Relaxed structures from a DFT study of the reaction GeH3C4H9(g) → GeH2C4H9* + H* (dissociative adsorption) at two bonded surface atoms (bare Si and bare Si) on otherwise H-covered Si(110)

They can include metastable forms and reference structures, such as a clean host or a free molecule. Learned potentials proposed many of the starting structures, and made any amorphous part.

A slab (C4GeH34Si60), relaxed in r2SCAN+rVV10 with the first 24 atoms held:
99
Lattice="11.5311 0 0 0 10.8716 0 0 0 27.5" pbc="T T F"
H 0 0.499 6
H 3.844 0.499 6
H 7.687 0.499 6
H 1.922 3.578 6
H 5.766 3.578 6
H 9.609 3.578 6
H 0 5.934 6
H 3.844 5.934 6
H 7.687 5.934 6
H 1.922 9.014 6
H 5.766 9.014 6
H 9.609 9.014 6
Si 0 1.359 7.217
Si 3.844 1.359 7.217
Si 7.687 1.359 7.217
Si 1.922 2.718 7.217
Si 5.766 2.718 7.217
Si 9.609 2.718 7.217
Si 0 6.795 7.217
Si 3.844 6.795 7.217
Si 7.687 6.795 7.217
Si 1.922 8.154 7.217
Si 5.766 8.154 7.217
Si 9.609 8.154 7.217
Si 0.001 -0.001 9.13
Si 3.843 0.003 9.134
Si 1.923 4.074 9.13
Si 5.765 4.081 9.13
Si 9.611 4.08 9.128
Si 0.005 5.436 9.131
Si 3.841 5.435 9.129
Si 7.688 5.436 9.131
Si 1.923 9.515 9.129
Si 5.761 9.514 9.13
Si 9.609 9.513 9.13
Si 7.685 10.869 9.125
Si 0.005 1.358 11.049
Si 7.687 1.36 11.04
Si 1.928 2.718 11.049
Si 5.755 2.708 11.044
Si 9.612 2.714 11.042
Si 0.007 6.797 11.05
Si 3.84 6.799 11.045
Si 7.68 6.796 11.05
Si 9.612 8.146 11.044
Si 3.839 1.344 11.068
Si 1.925 8.167 11.056
Si 5.76 8.158 11.052
Si 7.694 10.842 12.935
Si 0.009 0.002 12.972
Si 3.86 0.057 13.039
Si 1.919 4.057 12.981
Si 5.75 4.097 12.965
Si 9.613 4.081 12.954
Si 0.008 5.432 12.965
Si 3.821 5.442 12.964
Si 7.691 5.432 12.97
Si 1.948 9.535 12.975
Si 5.748 9.52 12.969
Si 9.627 9.505 12.96
Si 5.599 2.436 14.623
Si 7.684 1.357 14.829
Si 0.015 1.383 14.874
Si 1.999 2.652 14.861
Si 9.607 2.711 14.855
Si 0.006 6.802 14.873
Si 3.837 6.815 14.873
Si 7.688 6.81 14.871
Si 9.615 8.144 14.874
Si 1.918 8.161 14.881
Si 5.765 8.152 14.882
Si 3.772 1.11 15.166
H 7.669 0.482 16.041
H 5.68 3.577 15.983
H 11.515 0.505 16.086
H 1.946 3.547 16.066
H 9.585 3.583 16.071
H 0.007 5.934 16.091
H 3.831 5.931 16.082
H 7.695 5.933 16.087
H 1.909 9.01 16.111
H 5.78 9.01 16.108
H 9.607 9.019 16.088
H 5.806 0.576 17.333
H 7.573 3.569 17.548
Ge 6.055 3.652 17.558
H 5.568 5.054 17.903
H 4.076 2.253 18.064
C 5.681 0.827 18.392
H 3.741 10.729 18.441
C 5.09 2.238 18.478
H 7.771 1.41 18.653
H 5.084 9.679 18.906
H 7.439 10.586 18.982
C 4.691 10.696 18.978
C 7.037 0.724 19.08
H 5.01 2.56 19.523
H 4.501 0.039 20.034
H 6.948 0.947 20.148

A slab (C4GeH34Si60), relaxed in r2SCAN+rVV10 with the first 24 atoms held:
99
Lattice="11.5311 0 0 0 10.8716 0 0 0 27.5" pbc="T T F"
H 0 0.499 6
H 3.844 0.499 6
H 7.687 0.499 6
H 1.922 3.578 6
H 5.766 3.578 6
H 9.609 3.578 6
H 0 5.934 6
H 3.844 5.934 6
H 7.687 5.934 6
H 1.922 9.014 6
H 5.766 9.014 6
H 9.609 9.014 6
Si 0 1.359 7.217
Si 3.844 1.359 7.217
Si 7.687 1.359 7.217
Si 1.922 2.718 7.217
Si 5.766 2.718 7.217
Si 9.609 2.718 7.217
Si 0 6.795 7.217
Si 3.844 6.795 7.217
Si 7.687 6.795 7.217
Si 1.922 8.154 7.217
Si 5.766 8.154 7.217
Si 9.609 8.154 7.217
Si 3.843 0.003 9.135
Si 1.923 4.075 9.128
Si 5.765 4.081 9.128
Si 9.611 4.079 9.129
Si 0.004 5.437 9.132
Si 3.842 5.436 9.13
Si 7.688 5.436 9.13
Si 1.924 9.515 9.129
Si 5.762 9.514 9.13
Si 9.609 9.514 9.129
Si 0 10.87 9.129
Si 7.685 10.869 9.128
Si 0.006 1.356 11.047
Si 7.686 1.357 11.047
Si 1.928 2.715 11.043
Si 5.756 2.707 11.041
Si 9.612 2.711 11.041
Si 3.839 6.802 11.043
Si 7.681 6.798 11.047
Si 9.61 8.148 11.044
Si 3.841 1.342 11.072
Si 0.007 6.799 11.051
Si 1.926 8.169 11.057
Si 5.76 8.16 11.054
Si 1.918 4.055 12.97
Si 5.75 4.103 12.954
Si 9.613 4.077 12.952
Si 0.008 5.43 12.964
Si 3.818 5.442 12.96
Si 7.693 5.431 12.964
Si 1.95 9.535 12.979
Si 5.747 9.518 12.977
Si 9.625 9.507 12.96
Si 7.691 10.845 12.952
Si 0.01 10.87 12.969
Si 3.862 0.06 13.05
Si 5.6 2.46 14.624
Si 7.674 1.368 14.847
Si 1.995 2.652 14.849
Si 0.015 1.378 14.868
Si 9.61 2.709 14.856
Si 0.008 6.798 14.872
Si 3.837 6.806 14.874
Si 7.694 6.807 14.864
Si 5.766 8.141 14.885
Si 9.619 8.143 14.87
Si 1.92 8.156 14.883
Si 3.783 1.123 15.181
H 1.91 3.568 16.035
H 5.662 3.621 15.971
H 7.622 0.519 16.079
H 11.522 0.503 16.083
H 9.607 3.588 16.066
H 0.006 5.932 16.092
H 3.826 5.917 16.082
H 7.717 5.927 16.076
H 1.911 9.004 16.114
H 5.78 8.994 16.113
H 9.609 9.015 16.086
H 7.638 3.521 17.465
Ge 6.134 3.733 17.52
H 3.247 2.801 17.655
H 5.774 5.182 17.814
H 5.355 1.428 17.964
H 3.172 0.494 18.52
C 5.168 2.365 18.498
C 3.662 2.604 18.65
H 3.778 4.729 19.148
C 2.994 1.341 19.186
H 1.914 1.481 19.274
H 5.649 2.278 19.48
C 3.357 3.802 19.542
H 2.279 3.946 19.637
H 3.384 1.089 20.177
H 3.763 3.648 20.546

A slab (C4GeH34Si60), relaxed in r2SCAN+rVV10 with the first 24 atoms held:
99
Lattice="11.5311 0 0 0 10.8716 0 0 0 27.5" pbc="T T F"
H 0 0.499 6
H 3.844 0.499 6
H 7.687 0.499 6
H 1.922 3.578 6
H 5.766 3.578 6
H 9.609 3.578 6
H 0 5.934 6
H 3.844 5.934 6
H 7.687 5.934 6
H 1.922 9.014 6
H 5.766 9.014 6
H 9.609 9.014 6
Si 0 1.359 7.217
Si 3.844 1.359 7.217
Si 7.687 1.359 7.217
Si 1.922 2.718 7.217
Si 5.766 2.718 7.217
Si 9.609 2.718 7.217
Si 0 6.795 7.217
Si 3.844 6.795 7.217
Si 7.687 6.795 7.217
Si 1.922 8.154 7.217
Si 5.766 8.154 7.217
Si 9.609 8.154 7.217
Si 3.843 0.005 9.139
Si 1.924 4.072 9.131
Si 5.764 4.082 9.13
Si 9.612 4.081 9.129
Si 0.008 5.436 9.132
Si 3.839 5.435 9.127
Si 7.688 5.436 9.131
Si 1.924 9.515 9.13
Si 5.76 9.513 9.131
Si 9.61 9.512 9.129
Si 0 10.87 9.13
Si 7.685 10.866 9.119
Si 0.004 1.36 11.047
Si 7.685 1.359 11.027
Si 5.755 2.709 11.045
Si 9.611 2.713 11.04
Si 3.837 6.798 11.039
Si 9.616 8.142 11.04
Si 3.842 1.341 11.081
Si 1.928 2.715 11.051
Si 0.011 6.795 11.054
Si 7.681 6.798 11.05
Si 1.927 8.174 11.061
Si 5.756 8.154 11.052
Si 7.692 10.825 12.904
Si 0.008 0.011 12.973
Si 1.918 4.05 12.984
Si 5.75 4.101 12.967
Si 9.608 4.073 12.958
Si 0.006 5.425 12.968
Si 3.816 5.438 12.954
Si 7.692 5.431 12.968
Si 5.744 9.509 12.975
Si 9.632 9.503 12.952
Si 1.95 9.553 12.979
Si 3.872 0.069 13.07
Si 5.619 2.442 14.626
Si 7.678 1.322 14.796
Si 0.017 1.386 14.882
Si 2.003 2.657 14.875
Si 9.592 2.692 14.857
Si 0.002 6.804 14.87
Si 3.817 6.817 14.855
Si 7.691 6.805 14.871
Si 5.76 8.136 14.89
Si 9.612 8.147 14.868
Si 1.908 8.17 14.872
Si 3.795 1.134 15.215
H 7.623 0.414 15.981
H 5.976 3.557 16.02
H 11.514 0.499 16.088
H 1.928 3.568 16.065
H 9.531 3.56 16.077
H 0.005 5.944 16.094
H 3.761 5.923 16.052
H 7.726 5.926 16.085
H 1.905 9.008 16.109
H 5.77 8.993 16.115
H 9.607 9.021 16.083
H 8.203 1.937 17.534
H 5.463 5.441 17.521
Ge 5.692 3.938 17.562
H 4.415 3.172 17.877
H 5.948 1.04 18.013
H 8.023 4.225 18.389
C 7.803 2.07 18.545
C 7.251 3.492 18.64
H 7.17 0.009 18.744
C 6.733 1.009 18.774
H 9.742 2.646 19.345
H 9.415 0.912 19.422
C 8.964 1.901 19.522
H 6.934 3.707 19.67
H 6.26 1.14 19.752
H 8.619 2.011 20.554

A slab (C4GeH34Si60), relaxed in r2SCAN+rVV10 with the first 24 atoms held:
99
Lattice="11.5311 0 0 0 10.8716 0 0 0 27.5" pbc="T T F"
H 0 0.499 6
H 3.844 0.499 6
H 7.687 0.499 6
H 1.922 3.578 6
H 5.766 3.578 6
H 9.609 3.578 6
H 0 5.934 6
H 3.844 5.934 6
H 7.687 5.934 6
H 1.922 9.014 6
H 5.766 9.014 6
H 9.609 9.014 6
Si 0 1.359 7.217
Si 3.844 1.359 7.217
Si 7.687 1.359 7.217
Si 1.922 2.718 7.217
Si 5.766 2.718 7.217
Si 9.609 2.718 7.217
Si 0 6.795 7.217
Si 3.844 6.795 7.217
Si 7.687 6.795 7.217
Si 1.922 8.154 7.217
Si 5.766 8.154 7.217
Si 9.609 8.154 7.217
Si 0 -0.001 9.13
Si 3.846 0.002 9.129
Si 7.685 0.001 9.127
Si 1.923 4.078 9.128
Si 5.766 4.074 9.141
Si 9.607 4.079 9.127
Si 0.001 5.432 9.126
Si 3.845 5.433 9.129
Si 7.685 5.434 9.13
Si 1.924 9.514 9.129
Si 5.765 9.513 9.13
Si 9.608 9.513 9.13
Si 3.846 1.366 11.044
Si 7.684 1.363 11.042
Si 11.528 1.368 11.042
Si 1.922 2.722 11.048
Si 9.605 2.723 11.046
Si 0.002 6.79 11.043
Si 3.846 6.787 11.049
Si 1.923 8.148 11.043
Si 5.765 8.148 11.047
Si 9.611 8.144 11.043
Si 5.765 2.728 11.079
Si 7.685 6.789 11.051
Si 1.914 9.522 12.948
Si 3.842 10.868 12.949
Si 7.694 10.856 12.94
Si 11.528 0.007 12.956
Si 1.922 4.081 12.97
Si 5.768 4.074 13.029
Si 9.609 4.08 12.969
Si -0.001 5.439 12.968
Si 3.845 5.438 12.979
Si 7.686 5.439 12.981
Si 5.764 9.508 12.963
Si 9.616 9.508 12.955
Si 7.698 1.339 14.844
Si 0.004 1.366 14.872
Si 3.845 1.353 14.859
Si 1.929 2.705 14.872
Si 5.779 2.684 14.946
Si 9.608 2.701 14.868
Si 3.817 6.832 14.87
Si 7.686 6.818 14.883
Si 11.527 6.813 14.874
Si 1.903 8.175 14.862
Si 5.756 8.153 14.885
Si 9.608 8.158 14.876
H 7.744 0.447 16.043
H 0.004 0.49 16.084
H 3.791 0.454 16.053
H 1.94 3.573 16.092
H 9.603 3.569 16.086
H 0.007 5.944 16.091
H 7.701 5.946 16.097
H 3.763 5.972 16.087
H 1.903 9.048 16.076
H 5.757 9.038 16.093
H 9.615 9.038 16.085
Ge 5.911 3.584 17.168
H 5.766 0.529 17.323
H 5.219 4.934 17.347
H 7.39 3.784 17.513
H 4.02 2.225 18.084
C 5.69 0.869 18.364
H 7.771 1.529 18.429
C 5.075 2.271 18.373
H 3.793 10.716 18.643
H 7.522 10.729 18.932
C 7.093 0.861 18.963
H 5.205 9.748 19.087
C 4.784 10.757 19.1
H 5.106 2.691 19.384
H 7.062 1.181 20.008
H 4.66 0.185 20.145

A slab (C4GeH34Si60), relaxed in r2SCAN+rVV10 with the first 24 atoms held:
99
Lattice="11.5311 0 0 0 10.8716 0 0 0 27.5" pbc="T T F"
H 0 0.499 6
H 3.844 0.499 6
H 7.687 0.499 6
H 1.922 3.578 6
H 5.766 3.578 6
H 9.609 3.578 6
H 0 5.934 6
H 3.844 5.934 6
H 7.687 5.934 6
H 1.922 9.014 6
H 5.766 9.014 6
H 9.609 9.014 6
Si 0 1.359 7.217
Si 3.844 1.359 7.217
Si 7.687 1.359 7.217
Si 1.922 2.718 7.217
Si 5.766 2.718 7.217
Si 9.609 2.718 7.217
Si 0 6.795 7.217
Si 3.844 6.795 7.217
Si 7.687 6.795 7.217
Si 1.922 8.154 7.217
Si 5.766 8.154 7.217
Si 9.609 8.154 7.217
Si 3.846 0.001 9.131
Si 7.684 0.001 9.129
Si 1.923 4.079 9.128
Si 5.764 4.074 9.14
Si 9.608 4.079 9.126
Si 0 5.433 9.128
Si 3.845 5.434 9.129
Si 7.685 5.433 9.128
Si 1.923 9.514 9.129
Si 5.765 9.513 9.131
Si 9.607 9.514 9.129
Si 0 10.87 9.128
Si 0.001 1.366 11.04
Si 7.683 1.364 11.044
Si 1.925 2.72 11.045
Si 9.607 2.719 11.042
Si 3.845 6.791 11.049
Si 7.685 6.79 11.047
Si 11.529 6.792 11.045
Si 1.92 8.147 11.043
Si 5.765 8.15 11.049
Si 9.607 8.15 11.044
Si 3.847 1.36 11.051
Si 5.764 2.727 11.077
Si 0 0.006 12.954
Si 7.684 0 12.955
Si 1.921 4.076 12.966
Si 5.764 4.081 13.019
Si 9.608 4.076 12.96
Si -0.001 5.436 12.967
Si 3.841 5.438 12.975
Si 7.689 5.438 12.973
Si 1.915 9.512 12.955
Si 5.766 9.505 12.971
Si 9.612 9.523 12.951
Si 3.84 10.858 12.96
Si -0.001 1.363 14.869
Si 3.847 1.354 14.862
Si 7.679 1.36 14.866
Si 1.923 2.702 14.87
Si 5.76 2.71 14.943
Si 9.607 2.704 14.865
Si 0 6.81 14.873
Si 3.833 6.816 14.877
Si 7.714 6.822 14.87
Si 5.772 8.139 14.889
Si 1.916 8.159 14.871
Si 9.623 8.171 14.863
H 3.833 0.488 16.084
H 7.694 0.456 16.059
H 11.526 0.488 16.082
H 1.906 3.579 16.079
H 9.616 3.596 16.065
H 3.795 5.945 16.09
H 11.521 5.945 16.093
H 7.776 5.953 16.082
H 1.911 9.036 16.082
H 5.772 9.019 16.099
H 9.623 9.042 16.079
Ge 5.544 3.666 17.138
H 6.059 5.097 17.261
H 4.04 3.705 17.436
H 8.293 2.236 17.547
H 5.996 1.469 18.255
H 8.204 4.609 18.26
C 6.371 2.475 18.469
C 7.898 2.467 18.544
C 8.464 3.818 18.967
H 9.553 3.778 19.035
H 8.008 0.385 19.164
H 5.951 2.765 19.44
H 9.46 1.324 19.535
C 8.37 1.363 19.488
H 8.076 4.106 19.949
H 7.996 1.541 20.501

A slab (C4GeH34Si60), relaxed in r2SCAN+rVV10 with the first 24 atoms held:
99
Lattice="11.5311 0 0 0 10.8716 0 0 0 27.5" pbc="T T F"
H 0 0.499 6
H 3.844 0.499 6
H 7.687 0.499 6
H 1.922 3.578 6
H 5.766 3.578 6
H 9.609 3.578 6
H 0 5.934 6
H 3.844 5.934 6
H 7.687 5.934 6
H 1.922 9.014 6
H 5.766 9.014 6
H 9.609 9.014 6
Si 0 1.359 7.217
Si 3.844 1.359 7.217
Si 7.687 1.359 7.217
Si 1.922 2.718 7.217
Si 5.766 2.718 7.217
Si 9.609 2.718 7.217
Si 0 6.795 7.217
Si 3.844 6.795 7.217
Si 7.687 6.795 7.217
Si 1.922 8.154 7.217
Si 5.766 8.154 7.217
Si 9.609 8.154 7.217
Si 3.846 0.001 9.129
Si 7.685 0.001 9.128
Si 1.924 4.078 9.128
Si 5.765 4.075 9.14
Si 9.607 4.078 9.128
Si 0 5.432 9.127
Si 3.845 5.434 9.129
Si 7.685 5.434 9.129
Si 1.923 9.514 9.129
Si 5.765 9.512 9.132
Si 9.607 9.514 9.129
Si 0 10.87 9.129
Si 0.001 1.369 11.04
Si 3.848 1.361 11.047
Si 7.682 1.363 11.044
Si 1.925 2.721 11.046
Si 9.606 2.72 11.046
Si -0.001 6.791 11.044
Si 3.845 6.789 11.049
Si 7.685 6.789 11.049
Si 1.921 8.147 11.043
Si 5.765 8.149 11.049
Si 9.609 8.148 11.043
Si 5.765 2.727 11.076
Si 9.616 9.524 12.948
Si 7.685 10.864 12.949
Si 0.001 0.012 12.954
Si 1.921 4.078 12.967
Si 5.764 4.074 13.023
Si 9.609 4.079 12.967
Si 0 5.438 12.967
Si 3.843 5.437 12.976
Si 7.687 5.437 12.977
Si 1.914 9.517 12.951
Si 5.765 9.499 12.974
Si 3.842 10.858 12.952
Si 3.841 1.348 14.857
Si 0 1.369 14.873
Si 7.685 1.352 14.856
Si 1.927 2.705 14.872
Si 5.761 2.693 14.944
Si 9.604 2.704 14.87
Si 0.001 6.816 14.871
Si 3.824 6.816 14.877
Si 7.716 6.822 14.873
Si 5.768 8.134 14.897
Si 1.914 8.167 14.866
Si 9.623 8.174 14.861
H 3.808 0.466 16.064
H 7.724 0.457 16.052
H 11.53 0.49 16.083
H 1.931 3.577 16.086
H 9.593 3.577 16.086
H 3.758 5.944 16.087
H 7.797 5.956 16.085
H 11.526 5.951 16.091
H 1.914 9.041 16.08
H 5.766 9.02 16.103
H 9.623 9.046 16.076
Ge 5.693 3.696 17.129
H 5.862 5.212 17.088
H 4.293 3.423 17.699
H 7.826 2.453 17.775
H 5.138 0.936 17.95
H 6.708 0.156 18.16
C 7.033 2.931 18.36
C 5.909 0.689 18.684
H 7.49 3.78 18.875
H 5.467 0.002 19.408
C 6.461 1.934 19.371
H 8.374 1.064 19.892
H 5.638 2.424 19.906
C 7.53 1.547 20.392
H 7.91 2.422 20.922
H 7.134 0.847 21.131
